Relaxed structures from a DFT study of an N dangling bond (backed by two Si and one Ga) near the interface of Si3N4 on the polar faces of Al0.25Ga0.75N

They can include metastable forms and reference structures, such as a clean host or a free molecule. Learned potentials proposed many of the starting structures, and made any amorphous part.

A reaction's end (Al20Ga55H22N146Si50, charge +1), relaxed in r2SCAN:
293
Lattice="11.4786 0 0 -0.4415 11.4701 0 -0.3003 -0.2072 23.7841" pbc="T T T"
H 7.27 10.308 0.018
N 10.197 1.204 0.471
N 0.042 6.634 0.541
N 9.173 4.411 0.679
N 6.989 1.982 0.775
N 3.832 2.719 0.834
N 0.748 3.526 0.838
N 6.089 5.029 0.766
N 2.127 8.9 0.833
N 10.562 9.682 0.814
N 4.301 11.085 0.776
N 1.636 0.422 0.95
N 8.302 7.372 0.918
N 5.243 8.044 0.904
N 3.098 5.806 0.955
N 7.466 10.423 1.001
Ga 8.738 2.501 1.245
Ga 10.136 7.861 1.332
Al 9.247 10.968 1.31
Ga 6.539 0.279 1.424
Ga 3.366 0.898 1.443
Al 0.397 1.685 1.356
Ga 5.691 3.19 1.401
Ga 10.948 4.875 1.404
Ga 7.836 5.574 1.449
Ga 1.784 7.057 1.379
Al 0.837 10.184 1.409
Ga 2.574 4.09 1.462
Al 4.771 6.274 1.451
Ga 6.986 8.633 1.544
Ga 3.903 9.333 1.494
N 8.789 2.514 3.248
N 9.227 10.936 3.225
N 0.359 1.753 3.267
N 10.964 4.844 3.312
N 10.103 7.84 3.289
N 0.862 10.076 3.316
N 6.527 0.206 3.367
N 3.49 0.953 3.382
N 5.662 3.318 3.354
N 2.577 4.057 3.402
N 7.824 5.545 3.368
N 4.821 6.326 3.368
N 1.738 7.109 3.368
N 6.947 8.61 3.45
N 3.898 9.319 3.416
Ga 1.684 0.443 3.924
Ga 10.096 1.238 3.939
Ga 6.998 2.011 3.935
Al 3.043 5.827 3.934
Ga 10.545 9.648 3.926
Ga 3.905 2.752 3.99
Ga 0.804 3.516 3.967
Ga 9.201 4.284 3.953
Al 6.087 5.053 3.975
Ga -0.034 6.607 3.992
Ga 8.332 7.34 3.978
Al 5.216 8.076 4.015
Al 2.139 8.856 3.994
Ga 7.455 10.432 3.969
Ga 4.346 11.141 4.035
N 1.695 0.454 5.891
N 10.096 1.223 5.888
N 6.988 1.953 5.901
N 3.896 2.745 5.928
N 0.778 3.54 5.918
N 9.253 4.295 5.901
N 6.106 5.037 5.858
N 3.001 5.836 5.854
N -0.028 6.554 5.941
N 8.335 7.353 5.912
N 5.192 8.121 5.894
N 2.166 8.845 5.894
N 10.536 9.646 5.875
N 7.422 10.451 5.919
N 4.371 11.123 5.983
Al 6.548 0.209 6.534
Ga 8.761 2.494 6.513
Ga 5.67 3.253 6.537
Ga 2.572 4.043 6.529
Al 10.984 4.796 6.521
Ga 7.872 5.551 6.5
Ga 4.777 6.312 6.524
Al 1.724 7.089 6.493
Ga 10.113 7.868 6.528
Ga 6.977 8.638 6.504
Al 3.895 9.359 6.524
Ga 0.831 10.137 6.543
Ga 9.211 10.911 6.538
Ga 3.456 0.957 6.564
Ga 0.384 1.733 6.553
N 6.539 0.211 8.437
N 10.996 4.782 8.418
N 7.824 5.543 8.436
N 1.733 7.084 8.383
N 6.946 8.618 8.449
N 3.925 9.319 8.415
N 3.425 0.99 8.525
N 0.417 1.694 8.52
N 8.759 2.495 8.454
N 5.631 3.273 8.491
N 2.618 3.994 8.491
N 4.832 6.302 8.484
N 10.106 7.901 8.469
N 0.847 10.178 8.513
N 9.213 10.907 8.49
Ga 9.201 4.304 9.025
Ga -0.037 6.596 9.019
Ga 8.315 7.35 9.011
Al 5.225 8.079 9.029
Ga 10.089 1.228 9.104
Ga 6.981 1.996 9.1
Al 3.907 2.741 9.116
Ga 0.845 3.505 9.127
Al 6.108 5.013 9.064
Ga 3.026 5.802 9.09
Ga 2.156 8.849 9.105
Ga 7.428 10.402 9.082
Ga 4.313 11.126 9.068
Al 1.715 0.442 9.153
Ga 10.559 9.684 9.179
N 9.201 4.309 10.949
N -0.01 6.639 10.943
N 8.344 7.371 10.922
N 5.212 8.068 10.92
N 10.074 1.287 11.048
N 3.916 2.741 11.017
N 6.131 4.973 10.961
N 7.431 10.403 11.048
N 4.27 11.035 11.011
N 1.671 0.434 11.063
N 7.05 1.978 11.064
N 0.828 3.484 11.136
N 2.975 5.824 11.052
N 2.181 8.793 11.079
N 10.555 9.742 11.2
Ga 10.975 4.86 11.51
Ga 6.47 0.173 11.58
Al 0.356 1.69 11.646
Al 8.795 2.573 11.575
Ga 7.86 5.608 11.577
Ga 4.8 6.251 11.554
Ga 10.098 7.891 11.589
Ga 6.985 8.589 11.555
Al 3.93 9.256 11.592
Ga 3.454 0.942 11.718
Ga 5.692 3.202 11.727
Al 1.674 7.059 11.665
Ga 9.134 11.019 11.745
Ga 2.626 4.027 11.756
Ga 0.936 10.111 11.837
H 0.258 1.492 13.232
H 3.501 1.003 13.282
N 6.136 0.115 13.425
N 9.013 2.942 13.372
N 10.804 5.216 13.43
N 6.974 8.274 13.447
N 8.086 5.779 13.496
N 5.024 6.078 13.469
N 9.996 7.824 13.491
N 1.411 7.124 13.553
N 4.06 8.677 13.556
N 5.476 3.088 13.727
N 2.989 4.309 13.686
N 9.043 0.002 13.8
H -0.016 4.542 13.848
N 1.552 9.797 13.817
Si 9.164 4.565 13.911
Si 8.398 7.421 14.004
Si 5.493 7.61 14.046
H 4.263 9.609 13.957
Si -0.218 6.84 14.113
Si 4.663 4.573 14.223
H 0.487 2.66 14.28
Si 2.388 8.335 14.314
H 9.336 10.968 14.35
Si 5.721 1.493 14.429
Si 6.976 11.222 14.488
Si 8.896 1.735 14.553
N 0.572 3.411 14.981
Si 0.89 10.586 15.111
N 7.333 1.41 15.184
Si 2.152 3.971 15.15
N 1.543 0.789 15.38
N 10.669 10.654 15.541
N 9.3 4.362 15.571
N 4.693 0.548 15.746
N 8.463 7.877 15.711
N 10.132 1.852 15.776
N 3.292 2.801 15.753
N 5.694 7.661 15.76
N 6.576 10.194 15.77
N -0.384 6.818 15.871
Si 10.66 3.47 16.022
N 4.686 4.844 15.959
N 2.816 8.048 16.008
Si -0.086 0.809 16.142
Si 3.048 1.187 16.106
H 9.1 5.136 16.186
N 1.939 5.309 16.254
Si 7.036 8.61 16.292
H 7.347 3.99 16.379
H 6.809 4.495 16.426
Si 9.798 7.601 16.752
Si 4.379 7.949 16.75
N 1.275 10.01 16.751
Si 5.268 10.911 16.753
Si 4.521 3.373 16.868
H 6.4 2.102 16.971
Si 0.481 5.784 17.018
Si 3.433 5.43 17.062
Si -0.371 10.203 17.161
N 4.232 9.613 17.352
N -0.381 4.221 17.474
Si 2.504 9.175 17.463
N 5.638 2.352 17.607
H 6.791 6.117 17.74
N 2.603 1.363 17.77
N 10.287 8.928 17.802
N -0.126 0.324 17.872
N 9.398 6.444 17.945
N 6.845 0.14 18.03
N 4.057 6.728 17.959
N 7.077 8.789 18.006
H 1.94 0.672 18.101
N 3.463 4.033 18.064
H 8.746 2.147 18.508
N 0.6 6.769 18.454
Si 7.927 6.012 18.663
Si 7.366 10.379 18.738
Si 2.659 2.739 18.799
Si 10.063 3.899 18.903
Si 5.899 1.273 19.028
N 9.648 2.218 18.974
N 8.353 4.441 19.194
Si 10.562 6.528 19.237
N 2.114 8.86 19.195
Si 10.363 0.697 19.281
N 8.974 10.689 19.359
Si 10.103 9.311 19.505
Si 6.506 8.141 19.576
Si 4.276 6.295 19.684
N 4.973 -0.063 19.817
N 1.294 3.033 19.829
Si 1.603 7.281 19.806
N 10.93 4.989 19.934
N 3.817 2.307 19.967
N 5.422 4.913 20.011
N 2.565 5.872 20.131
N 7.501 6.88 20.117
N 4.896 7.938 20.128
N 6.397 2.487 20.227
N 9.897 7.785 20.182
N 6.64 9.77 20.177
Si 7.114 4.053 20.297
N 2.138 0.332 20.353
Si 1.715 10.076 20.436
Si 1.123 4.663 20.474
N -0.029 9.898 20.455
Si 4.89 3.383 20.611
Si 3.768 0.748 20.652
Si 4.78 9.743 20.668
Si 1.12 1.601 20.914
N 10.983 0.943 21
H -0.389 10.711 20.973
Si 8.695 7.39 21.339
N 0.703 7.378 21.421
H 0.165 8.244 21.384
N 3.131 9.889 21.533
Si 7.259 10.111 21.778
N 8.359 0.301 22.014
N 7.347 4.329 22.034
N 0.776 4.836 22.187
N 9.547 6.038 22.22
N 8.21 8.768 22.183
N 4.069 0.951 22.328
N 4.502 3.657 22.265
N 5.527 10.157 22.265
H 7.559 0.841 22.366
Si 9.802 1.265 22.38
N 1.664 2.299 22.399
N 10.108 3.045 22.377
H 5.469 6.145 22.392
Si -0.163 6.25 22.51
Si 8.957 4.412 22.692
Si 5.764 4.756 22.8
Si 4.046 10.837 22.815
Si 3.421 2.42 22.901
Si 0.365 3.356 22.9
H 1.903 8.67 23.596
H 10.204 9.45 23.574
H 7.941 7.32 23.691
H 4.975 7.897 23.668

A reaction's end (Al20Ga55H22N146Si50, charge +1), relaxed in HSE06:
293
Lattice="11.4786 0 0 -0.4415 11.4701 0 -0.3003 -0.2072 23.7841" pbc="T T T"
H 7.298 10.312 0.025
N 10.198 1.202 0.476
N 0.039 6.633 0.536
N 9.173 4.41 0.681
N 6.992 1.981 0.805
N 3.832 2.716 0.835
N 0.75 3.524 0.839
N 6.089 5.027 0.767
N 2.125 8.901 0.849
N 10.564 9.683 0.831
N 4.304 11.078 0.775
N 8.307 7.373 0.925
N 5.245 8.043 0.92
N 1.637 0.417 0.962
N 3.1 5.807 0.969
N 7.472 10.421 1.012
Ga 8.744 2.499 1.245
Ga 10.141 7.86 1.336
Al 9.253 10.97 1.321
Ga 6.539 0.274 1.424
Ga 3.364 0.895 1.439
Al 0.406 1.68 1.357
Ga 5.687 3.192 1.399
Ga 10.951 4.874 1.396
Ga 7.833 5.574 1.445
Ga 1.788 7.053 1.375
Al 0.84 10.19 1.425
Ga 2.579 4.096 1.459
Al 4.765 6.269 1.457
Ga 6.989 8.631 1.549
Ga 3.902 9.33 1.498
N 9.231 10.938 3.24
N 0.36 1.757 3.275
N 8.795 2.516 3.256
N 10.966 4.847 3.311
N 10.105 7.841 3.298
N 0.864 10.076 3.334
N 6.53 0.204 3.374
N 3.497 0.955 3.386
N 5.664 3.322 3.361
N 2.578 4.054 3.408
N 7.829 5.547 3.371
N 4.83 6.329 3.379
N 1.735 7.114 3.375
N 3.901 9.322 3.425
N 6.952 8.613 3.458
Ga 1.69 0.448 3.913
Ga 10.101 1.243 3.94
Ga 7.001 2.013 3.923
Ga 9.206 4.287 3.95
Al 3.044 5.829 3.916
Ga 10.55 9.648 3.93
Ga 3.906 2.755 3.987
Ga 0.806 3.521 3.963
Al 6.092 5.056 3.976
Ga -0.029 6.608 3.991
Ga 8.334 7.341 3.978
Al 5.219 8.079 4.015
Al 2.142 8.854 3.998
Ga 7.457 10.435 3.968
Ga 4.348 11.143 4.034
N 3.005 5.842 5.849
N 1.699 0.461 5.892
N 10.103 1.226 5.896
N 6.993 1.957 5.902
N 3.9 2.75 5.933
N 0.781 3.543 5.923
N 9.258 4.299 5.906
N 6.114 5.041 5.866
N -0.025 6.558 5.946
N 8.341 7.359 5.92
N 5.197 8.128 5.898
N 2.169 8.851 5.903
N 10.542 9.651 5.885
N 7.428 10.454 5.924
N 4.373 11.128 5.989
Al 6.552 0.211 6.526
Ga 8.766 2.495 6.505
Ga 5.673 3.254 6.526
Ga 2.576 4.052 6.516
Al 10.991 4.8 6.517
Ga 7.88 5.556 6.493
Ga 4.778 6.319 6.509
Al 1.73 7.093 6.487
Ga 10.122 7.874 6.526
Ga 6.98 8.645 6.497
Al 3.899 9.364 6.521
Ga 0.838 10.147 6.542
Ga 9.217 10.916 6.537
Ga 3.457 0.963 6.558
Ga 0.392 1.736 6.551
N 6.543 0.213 8.435
N 11.003 4.788 8.42
N 7.838 5.551 8.442
N 1.737 7.093 8.384
N 6.951 8.626 8.45
N 3.93 9.325 8.417
N 3.43 0.999 8.527
N 0.425 1.698 8.531
N 8.764 2.496 8.455
N 5.638 3.279 8.492
N 2.621 4.009 8.485
N 4.835 6.312 8.477
N 10.117 7.911 8.475
N 0.855 10.191 8.522
N 9.218 10.913 8.495
Ga 9.214 4.299 9.004
Al 6.109 5.026 9.032
Ga -0.027 6.602 9.012
Ga 8.325 7.368 8.99
Al 5.229 8.086 9.022
Ga 10.097 1.232 9.101
Ga 6.986 1.993 9.082
Al 3.903 2.755 9.095
Ga 0.856 3.511 9.12
Ga 3.032 5.814 9.089
Ga 2.16 8.857 9.103
Ga 7.434 10.409 9.075
Ga 4.316 11.132 9.055
Al 1.726 0.453 9.165
Ga 10.57 9.697 9.178
N 9.214 4.303 10.947
N 6.146 4.991 10.941
N -0.007 6.639 10.945
N 8.357 7.386 10.916
N 5.22 8.076 10.92
N 3.907 2.764 11.003
N 2.985 5.845 11.05
N 7.439 10.405 11.046
N 4.27 11.041 11.001
N 1.698 0.453 11.098
N 10.076 1.294 11.052
N 7.043 1.97 11.061
N 0.831 3.497 11.127
N 2.181 8.805 11.078
N 10.566 9.756 11.209
Ga 10.989 4.862 11.502
Ga 7.894 5.615 11.451
Ga 6.985 8.597 11.548
Ga 6.469 0.156 11.59
Al 0.361 1.708 11.645
Al 8.788 2.565 11.565
Ga 5.674 3.213 11.619
Ga 4.804 6.264 11.557
Ga 10.117 7.905 11.574
Al 3.928 9.26 11.591
Ga 3.489 0.963 11.696
Al 1.678 7.073 11.674
Ga 9.138 11.026 11.745
Ga 2.613 4.058 11.779
Ga 0.951 10.118 11.865
H 0.23 1.524 13.224
H 3.772 1.133 13.292
N 6.082 -0.014 13.42
N 8.914 2.942 13.381
N 10.755 5.213 13.436
N 6.968 8.27 13.447
N 8.057 5.779 13.5
N 5.12 6.06 13.469
N 1.376 7.152 13.549
N 9.978 7.796 13.473
N 4.042 8.66 13.552
N 5.556 3.122 13.725
N 2.944 4.306 13.659
N 9.008 0.001 13.812
H 7.082 5.583 13.76
N 1.565 9.829 13.819
H -0.066 4.537 13.874
Si 9.181 4.527 13.934
H 4.253 9.595 13.94
H 6.532 3.321 13.96
Si 8.408 7.521 14.029
Si -0.221 6.843 14.122
Si 5.47 7.622 14.055
Si 4.54 4.629 14.226
H 0.436 2.66 14.296
Si 2.363 8.345 14.325
Si 5.559 1.319 14.431
H 9.309 10.985 14.365
Si 6.939 11.192 14.491
Si 8.819 1.712 14.57
N 0.531 3.417 14.985
N 7.232 1.388 15.129
Si 2.158 3.917 15.124
Si 0.888 10.609 15.113
N 1.506 0.814 15.374
N 10.663 10.648 15.534
N 9.189 4.325 15.597
N 3.349 2.747 15.698
N 8.458 7.886 15.722
N 4.634 0.466 15.765
N 10.088 1.843 15.756
N 5.68 7.658 15.76
N 6.57 10.183 15.791
N -0.405 6.792 15.864
Si 10.608 3.457 16.031
N 4.695 4.831 15.95
N 2.796 8.048 16.008
Si -0.115 0.806 16.137
Si 3.002 1.187 16.142
H 9.059 5.125 16.204
N 1.935 5.261 16.253
Si 7.015 8.605 16.312
N 1.277 10.03 16.748
Si 4.514 3.339 16.844
Si 9.802 7.594 16.766
Si 4.358 7.932 16.756
Si 5.251 10.874 16.785
H 6.392 2.049 16.922
Si 0.481 5.754 17.012
Si 3.428 5.396 17.063
Si -0.372 10.206 17.159
N 4.229 9.578 17.379
N 11.055 4.219 17.464
Si 2.497 9.167 17.455
N 5.667 2.353 17.575
H 6.803 6.056 17.699
N 2.574 1.366 17.785
N 10.294 8.922 17.796
N -0.159 0.322 17.858
N 9.39 6.435 17.941
N 6.827 0.125 18.034
N 4.045 6.704 17.953
N 7.071 8.774 18.016
N 3.479 4.006 18.058
H 2.032 0.623 18.199
N 0.591 6.754 18.436
H 8.708 2.155 18.593
Si 7.92 5.998 18.658
Si 7.354 10.37 18.74
Si 2.663 2.732 18.803
Si 10.052 3.895 18.913
Si 5.883 1.286 19.015
N 9.645 2.216 18.976
N 8.348 4.436 19.202
Si 10.559 6.518 19.233
N 2.096 8.85 19.186
Si 10.355 0.691 19.283
N 8.966 10.68 19.354
Si 10.096 9.305 19.499
Si 6.491 8.13 19.582
Si 4.265 6.283 19.679
N 4.968 -0.065 19.812
N 1.295 3.035 19.83
Si 1.592 7.269 19.79
N 10.928 4.984 19.93
N 3.818 2.292 19.971
N 5.413 4.91 20.027
N 2.552 5.865 20.122
N 7.489 6.864 20.105
N 4.883 7.93 20.123
N 6.392 2.49 20.222
N 9.883 7.779 20.17
N 6.63 9.759 20.176
Si 7.098 4.06 20.3
N 2.13 0.324 20.358
N -0.036 9.896 20.442
Si 1.709 10.068 20.429
Si 1.12 4.662 20.474
Si 4.888 3.371 20.615
Si 3.763 0.733 20.659
Si 4.773 9.745 20.659
Si 1.12 1.603 20.912
N 10.982 0.937 21.001
H -0.392 10.708 20.96
Si 8.684 7.376 21.327
H 0.141 8.224 21.349
N 0.685 7.364 21.396
N 3.13 9.894 21.521
Si 7.253 10.095 21.776
N 8.367 0.279 22.024
N 7.341 4.326 22.036
N 0.766 4.831 22.184
N 9.539 6.031 22.214
N 8.191 8.745 22.178
H 7.563 0.828 22.344
N 4.06 0.943 22.334
N 4.501 3.645 22.269
N 5.522 10.151 22.258
Si 9.805 1.256 22.384
N 1.662 2.299 22.398
N 10.103 3.035 22.385
H 5.457 6.139 22.396
Si -0.174 6.24 22.497
Si 8.953 4.405 22.692
Si 5.757 4.75 22.797
Si 4.045 10.831 22.811
Si 3.416 2.414 22.9
Si 0.363 3.351 22.9
H 1.894 8.684 23.613
H 10.219 9.459 23.593
H 7.952 7.329 23.7
H 4.976 7.887 23.685

A reaction's end (Al20Ga55H22N146Si50, charge +1), relaxed in HSE06:
293
Lattice="11.4786 0 0 -0.4415 11.4701 0 -0.3003 -0.2072 23.7841" pbc="T T T"
H 7.303 10.297 0.023
N 10.201 1.205 0.471
N 0.044 6.635 0.537
N 9.176 4.413 0.679
N 6.994 1.981 0.795
N 3.835 2.718 0.833
N 0.755 3.525 0.836
N 6.092 5.028 0.768
N 2.127 8.901 0.848
N 10.567 9.682 0.83
N 4.305 11.081 0.769
N 8.308 7.372 0.925
N 5.247 8.043 0.919
N 1.639 0.417 0.951
N 3.104 5.807 0.958
N 7.474 10.419 1.008
Ga 8.743 2.5 1.247
Ga 10.143 7.86 1.341
Al 9.255 10.968 1.321
Ga 6.544 0.274 1.423
Ga 3.363 0.895 1.441
Al 0.41 1.679 1.358
Ga 5.691 3.19 1.403
Ga 10.955 4.873 1.4
Ga 7.836 5.574 1.45
Ga 1.794 7.052 1.381
Al 0.843 10.191 1.425
Ga 2.583 4.098 1.464
Al 4.764 6.27 1.461
Ga 3.904 9.331 1.498
Ga 6.99 8.63 1.554
N 9.23 10.934 3.237
N 0.361 1.753 3.273
N 8.794 2.512 3.252
N 10.967 4.842 3.311
N 10.105 7.836 3.298
N 0.865 10.072 3.332
N 6.53 0.201 3.37
N 3.497 0.951 3.384
N 5.665 3.316 3.359
N 2.579 4.051 3.408
N 7.828 5.542 3.371
N 4.828 6.323 3.38
N 1.737 7.107 3.376
N 3.902 9.317 3.423
N 6.951 8.608 3.459
Ga 1.69 0.442 3.918
Ga 10.101 1.238 3.94
Ga 7.001 2.007 3.93
Al 3.045 5.823 3.927
Ga 10.549 9.643 3.931
Ga 3.906 2.75 3.991
Ga 0.807 3.516 3.966
Ga 9.205 4.282 3.954
Al 6.091 5.05 3.979
Ga -0.029 6.603 3.996
Ga 8.333 7.336 3.982
Al 5.218 8.073 4.019
Al 2.143 8.849 3.999
Ga 7.456 10.43 3.972
Ga 4.349 11.138 4.036
N 1.698 0.451 5.892
N 10.099 1.218 5.892
N 6.991 1.948 5.902
N 3.898 2.739 5.933
N 0.78 3.535 5.923
N 9.255 4.29 5.904
N 6.109 5.032 5.864
N 3.004 5.83 5.856
N -0.027 6.548 5.947
N 8.337 7.349 5.919
N 5.195 8.116 5.9
N 2.168 8.84 5.902
N 10.537 9.641 5.882
N 7.424 10.445 5.924
N 4.372 11.118 5.988
Al 6.551 0.204 6.533
Ga 0.387 1.727 6.55
Ga 8.764 2.488 6.512
Ga 5.672 3.246 6.535
Ga 2.574 4.038 6.524
Al 10.986 4.791 6.523
Ga 7.874 5.546 6.5
Ga 4.778 6.306 6.52
Al 1.727 7.081 6.492
Ga 10.115 7.863 6.53
Ga 6.978 8.634 6.505
Al 3.898 9.353 6.524
Ga 0.834 10.134 6.54
Ga 9.213 10.907 6.539
Ga 3.457 0.952 6.562
N 6.54 0.204 8.44
N 10.996 4.775 8.422
N 7.826 5.537 8.439
N 1.734 7.074 8.388
N 3.926 9.311 8.418
N 3.427 0.982 8.527
N 0.418 1.686 8.521
N 8.761 2.488 8.455
N 5.634 3.266 8.493
N 2.619 3.987 8.495
N 4.829 6.294 8.488
N 10.107 7.894 8.474
N 6.947 8.611 8.452
N 0.848 10.17 8.514
N 9.213 10.901 8.492
Ga 9.2 4.295 9.023
Ga -0.036 6.59 9.018
Ga 8.314 7.343 9.011
Al 5.226 8.071 9.026
Ga 10.091 1.221 9.101
Ga 6.984 1.989 9.096
Al 3.91 2.733 9.108
Ga 0.845 3.495 9.118
Al 6.109 5.007 9.062
Ga 3.027 5.793 9.089
Ga 2.156 8.841 9.1
Ga 7.429 10.395 9.079
Ga 4.316 11.117 9.063
Al 1.716 0.435 9.15
Ga 10.56 9.678 9.177
N 9.201 4.302 10.948
N -0.012 6.63 10.945
N 8.342 7.364 10.922
N 5.21 8.056 10.921
N 10.075 1.279 11.047
N 3.921 2.729 11.016
N 6.13 4.968 10.964
N 7.431 10.393 11.049
N 4.273 11.023 11.008
N 1.673 0.424 11.065
N 7.05 1.969 11.062
N 0.829 3.478 11.134
N 2.972 5.808 11.066
N 2.178 8.782 11.077
N 10.554 9.734 11.2
Ga 10.972 4.853 11.508
Ga 4.8 6.243 11.55
Ga 6.473 0.161 11.581
Al 0.356 1.683 11.638
Al 8.797 2.565 11.571
Ga 7.864 5.602 11.575
Ga 10.095 7.884 11.589
Ga 6.984 8.58 11.553
Al 3.926 9.244 11.585
Ga 3.459 0.923 11.707
Ga 5.697 3.196 11.713
Ga 2.627 4.003 11.722
Al 1.669 7.051 11.668
Ga 9.134 11.012 11.739
Ga 0.932 10.098 11.833
H 0.273 1.507 13.229
H 3.518 1.007 13.281
N 6.138 0.105 13.423
N 9.009 2.938 13.369
N 10.795 5.211 13.429
N 6.964 8.253 13.444
N 8.076 5.767 13.494
N 4.998 6.066 13.474
N 9.988 7.815 13.49
N 1.408 7.105 13.562
N 4.051 8.662 13.554
N 5.471 3.081 13.729
N 3.02 4.247 13.734
N 9.043 0.005 13.804
N 1.546 9.785 13.815
H -0.031 4.54 13.85
Si 9.158 4.56 13.904
H 4.258 9.594 13.946
Si 8.392 7.405 14.002
Si 5.482 7.604 14.045
Si -0.231 6.835 14.111
Si 4.699 4.566 14.24
H 0.491 2.678 14.289
Si 2.382 8.328 14.319
Si 5.736 1.48 14.42
H 9.334 10.976 14.354
Si 6.977 11.225 14.488
Si 8.893 1.734 14.551
N 0.562 3.428 14.99
Si 0.895 10.583 15.107
N 7.333 1.41 15.187
Si 2.118 4.01 15.194
N 1.554 0.792 15.373
N 10.678 10.664 15.537
N 9.28 4.356 15.567
N 4.696 0.57 15.735
N 8.456 7.871 15.709
N 10.139 1.858 15.766
N 3.254 2.836 15.786
N 5.688 7.659 15.756
N 6.575 10.196 15.77
N -0.397 6.816 15.867
Si 10.642 3.478 16.025
N 4.687 4.837 15.966
N 2.813 8.048 16.012
Si -0.083 0.813 16.132
Si 3.065 1.178 16.081
H 9.092 5.139 16.173
N 1.931 5.332 16.277
Si 7.031 8.611 16.287
H 7.35 4.007 16.401
H 6.819 4.513 16.502
Si 4.379 7.968 16.747
N 1.279 10.019 16.744
Si 9.791 7.605 16.751
Si 5.274 10.918 16.754
Si 4.543 3.386 16.896
H 6.389 2.083 16.961
Si 0.457 5.798 17.028
Si 3.432 5.451 17.072
Si -0.363 10.211 17.158
N 4.232 9.626 17.34
N 11.086 4.236 17.47
Si 2.508 9.18 17.452
N 5.64 2.349 17.604
N 2.598 1.394 17.743
H 6.793 6.133 17.748
N 10.287 8.936 17.791
N -0.108 0.337 17.864
N 9.401 6.451 17.95
N 6.838 0.149 18.027
H 1.83 0.773 17.997
N 4.068 6.74 17.958
N 7.074 8.796 18.002
N 3.469 4.042 18.061
H 8.74 2.162 18.545
N 0.591 6.784 18.452
Si 7.931 6.023 18.671
Si 7.364 10.387 18.728
Si 2.67 2.748 18.81
Si 10.063 3.915 18.904
Si 5.894 1.283 19.034
N 9.662 2.232 18.962
N 8.356 4.452 19.202
Si 10.561 6.541 19.246
N 2.118 8.864 19.181
Si 10.371 0.709 19.279
N 8.978 10.703 19.337
Si 10.101 9.322 19.492
Si 6.508 8.15 19.574
Si 4.28 6.307 19.687
N 4.98 -0.057 19.812
N 1.305 3.048 19.824
Si 1.6 7.289 19.797
N 3.84 2.301 19.95
N 10.934 4.999 19.931
N 5.419 4.918 20.014
N 2.564 5.882 20.116
N 7.5 6.886 20.119
N 4.899 7.951 20.123
N 6.405 2.499 20.226
N 9.89 7.803 20.181
N 6.646 9.778 20.17
N 2.14 0.348 20.325
Si 7.113 4.068 20.302
N -0.023 9.912 20.427
Si 1.72 10.088 20.411
Si 1.123 4.679 20.474
Si 4.902 3.38 20.616
Si 3.771 0.741 20.652
Si 4.785 9.758 20.659
Si 1.127 1.613 20.909
N 10.991 0.951 20.995
H -0.38 10.72 20.951
Si 8.692 7.398 21.339
N 0.695 7.377 21.4
H 0.151 8.237 21.355
N 3.135 9.917 21.51
Si 7.261 10.116 21.774
N 8.372 0.299 22.016
N 7.347 4.338 22.035
N 0.774 4.84 22.182
N 9.546 6.045 22.215
N 8.2 8.77 22.183
H 7.57 0.846 22.347
N 4.064 0.956 22.324
N 4.505 3.653 22.264
N 5.527 10.166 22.252
Si 9.81 1.267 22.387
N 1.67 2.31 22.39
N 10.111 3.046 22.381
H 5.458 6.141 22.392
Si -0.167 6.25 22.505
Si 8.959 4.417 22.695
Si 5.762 4.756 22.803
Si 4.049 10.844 22.809
Si 3.421 2.423 22.902
Si 0.368 3.359 22.9
H 1.895 8.68 23.613
H 10.218 9.457 23.593
H 7.951 7.324 23.701
H 4.978 7.883 23.685
